Relaxed surfaces of SnSi9 (P2/c)

Miller indices refer to the conventional cell with roughly a = 5.5 Å, b = 5.5 Å, c = 14.2 Å, beta = 101.3°. A slab's termination, or an adsorbate's site, needn't be the most stable one. Unless it was free, the lattice is the bulk crystal's, which may come from another functional.

A (001) slab (18 Si and 2 Sn atoms), relaxed in r2SCAN with the first 8 atoms held:
20
Lattice="5.5533 0 0 0 5.5533 0 0 0 26.7117" pbc="T T F"
Si 3.389 4.934 11.144
Si 0.777 1.996 11.199
Si 2.1 0.686 12.637
Sn 4.838 3.463 12.637
Si 3.389 1.991 14.13
Si 0.777 4.929 14.075
Si 4.885 0.665 15.429
Si 2.058 3.48 15.436
Si 4.326 3.993 7.194
Si 2.748 0.019 7.747
Si 0.624 4.795 8.449
Si 3.527 2.143 8.455
Si 4.926 0.732 9.828
Si 2.032 3.405 9.826
Si 0.621 2.092 16.78
Si 3.501 4.874 16.792
Si 2.084 0.72 18.103
Si 4.935 3.524 18.193
Si 2.883 2.754 18.896
Sn 1.122 4.557 19.96

A (011) slab (36 Si and 4 Sn atoms), relaxed in r2SCAN:
40
Lattice="5.5533 0 0 2.77 14.9399 0 0 0 24.2608" pbc="T T F"
Si 5.358 6.758 7.342
Sn 2.911 13.095 7.464
Si 2.491 2.722 8.1
Si 1.639 5.024 8.18
Si 5.91 8.83 8.336
Si 0.972 0.824 8.372
Si 4.845 11.071 8.675
Si 3.478 6.447 8.816
Si 4.706 2.222 9.144
Si 6.418 12.772 9.347
Si 2.342 8.458 9.484
Si 6.066 4.006 10.01
Si 4.906 14.541 10.129
Si 3.518 10.257 10.47
Si 4.673 5.746 10.715
Si 3.393 1.433 10.935
Si 7.608 11.96 11.214
Sn 6.226 7.664 11.389
Si 2.068 3.251 11.695
Si 3.564 13.642 11.905
Si 4.759 9.554 12.356
Si 3.486 5.006 12.566
Sn 4.88 0.593 12.872
Si 6.269 11.237 13.047
Si 2.161 6.824 13.326
Si 0.88 2.511 13.546
Si 4.805 12.94 13.791
Si 3.417 8.655 14.132
Si 5.041 4.25 14.251
Si 5.982 14.739 14.777
Si 7.458 10.425 14.914
Si 6.4 6.035 15.117
Si 2.076 1.81 15.445
Si 3.479 12.126 15.586
Si 4.581 7.433 15.889
Si 7.966 14.367 15.925
Si 3.915 3.233 16.08
Si 3.062 5.535 16.161
Sn 5.412 10.102 16.797
Si 5.749 1.498 16.919
